Relaxed crystal structures

BaTeO3 (Pnma), relaxed in r2SCAN:
{"group": "Pnma", "cell": {"a": 8.416, "b": 6.115, "c": 7.526}, "sites": [["Ba", "4c", 0.1662, 0.25, 0.1306], ["Te", "4c", 1.0193, 0.25, 0.6495], ["O", "4c", 0.1863, 0.25, 0.4906], ["O", "8d", 0.0806, 0.0178, 0.7944]]}

BaSeO3 (Pnma), no spin, relaxed in r2SCAN:
{"group": "Pnma", "cell": {"a": 8.442, "b": 5.766, "c": 7.276}, "sites": [["Ba", "4c", 0.1795, 0.25, 0.1234], ["Se", "4c", 1.0354, 0.25, 0.6465], ["O", "4c", 0.1941, 0.25, 0.5062], ["O", "8d", 0.0742, 0.0216, 0.7869]]}

BaTiO3 (Pnma), relaxed in r2SCAN:
{"group": "Pnma", "cell": {"a": 8.041, "b": 5.673, "c": 5.69}, "sites": [["Ba", "4c", 0.0002, 0.25, 0.7486], ["Ti", "4c", 0.2603, 0.25, 0.2685], ["O", "4c", 0.9943, 0.25, 0.2502], ["O", "8d", 0.25, 0.9962, 0.9896]]}

KNbO3 (Pnma), relaxed in r2SCAN:
{"group": "Pnma", "cell": {"a": 8.066, "b": 5.667, "c": 5.681}, "sites": [["K", "4c", 0.0001, 0.25, 0.7473], ["Nb", "4c", 0.2638, 0.25, 0.2696], ["O", "4c", 0.9976, 0.25, 0.2499], ["O", "8d", 0.2497, 0.9997, 0.9928]]}

KNbO3 (Pnma), relaxed in PBEsol:
{"group": "Pnma", "cell": {"a": 8.021, "b": 5.648, "c": 5.658}, "sites": [["K", "4c", 0, 0.25, 0.7479], ["Nb", "4c", 0.2619, 0.25, 0.2674], ["O", "4c", 0.9987, 0.25, 0.2501], ["O", "8d", 0.2497, 1.0005, 0.994]]}

CsTaO3 (P4/nmm), relaxed in r2SCAN:
{"group": "P4/nmm", "origin": 2, "cell": {"a": 5.487, "c": 6.242}, "sites": [["Cs", "2a", 0.75, 0.25, 0], ["Ta", "2c", 0.25, 0.25, 0.4378], ["O", "2c", 0.25, 0.25, 0.1509], ["O", "4e", 0, 0, 0.5]]}

TlTaO3 (P4/nmm), relaxed in r2SCAN:
{"group": "P4/nmm", "origin": 2, "cell": {"a": 5.69, "c": 4.158}, "sites": [["Tl", "2a", 0.75, 0.25, 0], ["Ta", "2c", 0.25, 0.25, 0.4658], ["O", "2c", 0.25, 0.25, 0.0154], ["O", "4e", 0, 0, 0.5]]}

BiBO3 (Pnma), relaxed in r2SCAN:
{"group": "Pnma", "cell": {"a": 5.669, "b": 5.095, "c": 8.339}, "sites": [["Bi", "4c", 0.2345, 0.25, 0.0674], ["B", "4c", 0.078, 0.25, 0.7544], ["O", "4c", 0.0813, 0.25, 0.5916], ["O", "8d", 0.0934, 0.022, 0.8437]]}

PbHfO3 (Imma), no spin, relaxed in r2SCAN:
{"group": "Imma", "cell": {"a": 5.823, "b": 8.163, "c": 5.853}, "sites": [["Pb", "4e", 0, 0.25, 0.4841], ["Hf", "4a", 0, 0, 0], ["O", "4e", 0, 0.25, 0.9302], ["O", "8g", 0.25, 0.0413, 0.25]]}

AgNbO3 (Pnma), relaxed in r2SCAN:
{"group": "Pnma", "cell": {"a": 7.914, "b": 5.622, "c": 5.5}, "sites": [["Ag", "4c", 0.0021, 0.25, 0.7555], ["Nb", "4c", 0.2741, 0.25, 0.2646], ["O", "4c", 0.0025, 0.25, 0.3263], ["O", "8d", 0.2114, 0.0012, 0.9998]]}
